Relaxed structures: P42/mnm SnO2(101) on R-3m Ba3As2O8(0001)

2 cells of SnO2(101) on 2 of Ba3As2O8(0001), with [10-1] along [1-210]; the film is strained by +4.8% and +0.4% in the plane and −1.9% along its normal. The learned potential PET-MAD placed the film on the substrate, for up to three pairs of terminations. DFT then relaxed up to 6 Å on each side of the interface, with the rest of the substrate held and the rest of the film rigid, and the same atoms of each slab alone.

The interface (12 As, 18 Ba, 104 O and 28 Sn atoms), relaxed in r2SCAN+rVV10:
162
Lattice="5.7519 0 0 0 9.9625 0 0 0 53.76" pbc="T T F"
Ba 2.88 4.979 7.4
Ba 0.004 9.96 7.4
O 2.861 0.076 7.828
O 4.256 2.444 7.835
O 1.511 2.469 7.838
O 5.737 5.057 7.828
O 1.38 7.425 7.835
O 4.387 7.45 7.838
As 2.876 1.66 8.428
As 0.001 6.641 8.428
Ba 0.002 3.325 9.914
O 2.876 4.978 9.856
Ba 2.877 8.307 9.914
O 0 9.959 9.856
O 2.876 1.651 10.124
O 0 6.632 10.124
As 0 0 11.549
As 2.876 4.981 11.549
O 0 1.603 12.105
O 1.488 4.18 12.105
O 4.264 4.18 12.105
O 2.876 6.584 12.105
O 1.388 9.161 12.105
O 4.364 9.161 12.105
Ba 2.876 1.66 12.673
Ba 0 6.642 12.673
Ba 0 3.321 14.32
Ba 2.876 8.302 14.32
O 1.388 0.801 14.888
O 4.364 0.801 14.888
O 2.876 3.378 14.888
O 1.488 5.783 14.888
O 4.264 5.783 14.888
O 0 8.36 14.888
As 0 0 15.468
As 2.876 4.981 15.468
O 0 3.321 16.899
O 2.876 8.302 16.899
Ba 2.876 1.66 17.03
Ba 0 6.642 17.03
O 0 0 17.162
O 2.876 4.981 17.162
As 0 3.321 18.593
As 2.876 8.302 18.593
O 1.388 2.519 19.173
O 4.364 2.519 19.173
O 0 4.924 19.173
O 1.488 7.501 19.173
O 4.264 7.501 19.173
O 2.876 9.905 19.173
Ba 0 0 19.741
Ba 2.876 4.981 19.741
Ba 2.876 1.66 21.388
Ba 0 6.642 21.388
O 5.749 1.735 21.872
O 2.88 6.716 21.867
O 1.392 4.125 21.967
O 4.362 4.128 21.979
O 1.484 9.108 21.992
O 4.265 9.114 21.98
As 0.002 3.314 22.495
As 2.878 8.292 22.499
O 2.869 1.434 24.027
O 0.048 6.368 23.995
Ba 2.87 5.108 24.134
Ba 5.743 0.17 24.169
O 0.012 3.171 24.174
O 2.896 8.129 24.176
As 2.866 1.676 25.714
As 0.014 6.65 25.666
O 2.927 3.319 26.09
O 0.014 8.282 26.064
O 4.387 5.913 26.333
O 4.207 0.882 26.384
O 1.459 1.002 26.377
O 1.371 5.922 26.391
Ba 0.005 3.432 26.673
Ba 2.898 8.292 26.672
O 4.383 3.074 29.133
O 1.51 8.62 29.133
O 1.442 3.589 29.154
O 4.319 8.103 29.154
Sn 3.072 4.418 29.923
Sn 0.201 7.273 29.917
Sn 0.195 2.241 30.026
Sn 3.073 9.454 30.026
O 4.789 5.56 30.598
O 1.913 6.131 30.598
O 4.803 0.576 30.662
O 1.926 1.155 30.662
O 0.418 3.062 31.849
O 3.296 3.644 31.792
O 0.421 8.047 31.789
O 3.293 8.632 31.848
Sn 2.117 2.09 32.533
Sn 4.974 4.639 32.503
Sn 2.099 7.054 32.503
Sn 4.992 9.602 32.532
O 0.928 0.561 33.29
O 3.804 1.168 33.29
O 0.915 5.545 33.282
O 3.791 6.148 33.281
O 2.251 3.048 34.345
O 5.12 3.662 34.342
O 2.251 8.03 34.345
O 5.12 8.643 34.342
Sn 3.926 2.113 35.117
Sn 1.051 4.601 35.117
Sn 3.926 7.094 35.117
Sn 1.051 9.583 35.117
O 2.735 0.561 35.891
O 5.604 1.174 35.889
O 2.735 5.542 35.891
O 5.604 6.155 35.889
O 1.166 3.662 36.948
O 1.166 8.643 36.948
O 4.049 3.048 36.95
O 4.049 8.03 36.95
Sn 5.725 2.113 37.723
Sn 2.849 4.601 37.723
Sn 5.725 7.094 37.723
Sn 2.849 9.583 37.723
O 4.533 0.561 38.497
O 1.651 1.174 38.495
O 4.533 5.542 38.497
O 1.651 6.155 38.495
O 0.096 3.048 39.556
O 2.964 3.662 39.553
O 0.096 8.03 39.556
O 2.964 8.643 39.553
Sn 1.771 2.113 40.328
Sn 4.647 4.601 40.328
Sn 1.771 7.094 40.328
Sn 4.647 9.583 40.328
O 0.579 0.561 41.102
O 3.449 1.174 41.1
O 0.579 5.542 41.102
O 3.449 6.155 41.1
O 1.904 3.057 42.156
O 4.777 3.66 42.156
O 1.904 8.038 42.156
O 4.777 8.642 42.156
Sn 3.588 2.146 42.933
Sn 0.713 4.569 42.933
Sn 3.588 7.127 42.933
Sn 0.713 9.55 42.933
O 2.4 0.575 43.609
O 5.277 1.161 43.607
O 2.4 5.556 43.609
O 5.277 6.142 43.607
O 3.776 3.055 44.824
O 0.9 3.659 44.825
O 3.776 8.036 44.824
O 0.9 8.64 44.825
Sn 5.496 1.918 45.472
Sn 2.618 4.794 45.474
Sn 5.496 6.899 45.472
Sn 2.618 9.775 45.474
O 4.239 0.562 46.306
O 1.364 1.171 46.307
O 4.239 5.543 46.306
O 1.364 6.152 46.307

The strained slab of P42/mnm SnO2(101) alone (56 O and 28 Sn atoms), relaxed in r2SCAN+rVV10:
84
Lattice="5.7519 0 0 0 9.9625 0 0 0 30.24" pbc="T T F"
O 4.36 3.053 6.543
O 1.483 3.664 6.543
O 4.36 8.035 6.544
O 1.483 8.646 6.543
Sn 0.229 2.308 7.373
Sn 3.105 4.41 7.372
Sn 0.229 7.29 7.373
Sn 3.104 9.392 7.372
O 4.812 0.565 8.021
O 1.936 1.171 8.021
O 4.812 5.547 8.021
O 1.936 6.152 8.021
O 0.432 3.067 9.233
O 3.308 3.65 9.232
O 0.432 8.049 9.233
O 3.308 8.632 9.231
Sn 2.123 2.079 9.914
Sn 4.998 4.639 9.914
Sn 2.123 7.06 9.913
Sn 4.998 9.62 9.914
O 0.936 0.566 10.686
O 3.811 1.169 10.685
O 0.936 5.548 10.686
O 3.811 6.151 10.685
O 2.264 3.051 11.742
O 5.132 3.665 11.74
O 2.264 8.033 11.742
O 5.132 8.647 11.74
Sn 3.939 2.116 12.515
Sn 1.063 4.604 12.514
Sn 3.939 7.097 12.515
Sn 1.063 9.586 12.514
O 2.747 0.564 13.288
O 5.617 1.177 13.287
O 2.747 5.545 13.288
O 5.617 6.158 13.287
O 4.062 3.051 14.347
O 1.179 3.665 14.345
O 4.062 8.033 14.347
O 1.179 8.647 14.345
Sn 5.737 2.116 15.12
Sn 2.862 4.604 15.12
Sn 5.737 7.097 15.12
Sn 2.862 9.586 15.12
O 4.545 0.564 15.894
O 1.663 1.177 15.892
O 4.545 5.545 15.894
O 1.663 6.158 15.892
O 0.108 3.051 16.953
O 2.977 3.665 16.95
O 0.108 8.033 16.953
O 2.977 8.647 16.95
Sn 1.784 2.116 17.725
Sn 4.66 4.604 17.725
Sn 1.784 7.097 17.725
Sn 4.66 9.586 17.725
O 0.592 0.564 18.499
O 3.461 1.177 18.497
O 0.592 5.545 18.499
O 3.461 6.158 18.497
O 1.917 3.06 19.553
O 4.79 3.664 19.553
O 1.917 8.041 19.553
O 4.79 8.645 19.553
Sn 3.601 2.149 20.33
Sn 0.726 4.572 20.33
Sn 3.601 7.13 20.33
Sn 0.726 9.553 20.33
O 2.412 0.578 21.007
O 5.289 1.164 21.004
O 2.412 5.559 21.007
O 5.289 6.145 21.004
O 3.789 3.058 22.221
O 0.913 3.662 22.222
O 3.789 8.04 22.221
O 0.913 8.643 22.222
Sn 5.508 1.921 22.869
Sn 2.63 4.797 22.871
Sn 5.508 6.902 22.869
Sn 2.63 9.778 22.871
O 4.252 0.565 23.703
O 1.377 1.174 23.704
O 4.252 5.546 23.703
O 1.377 6.155 23.704
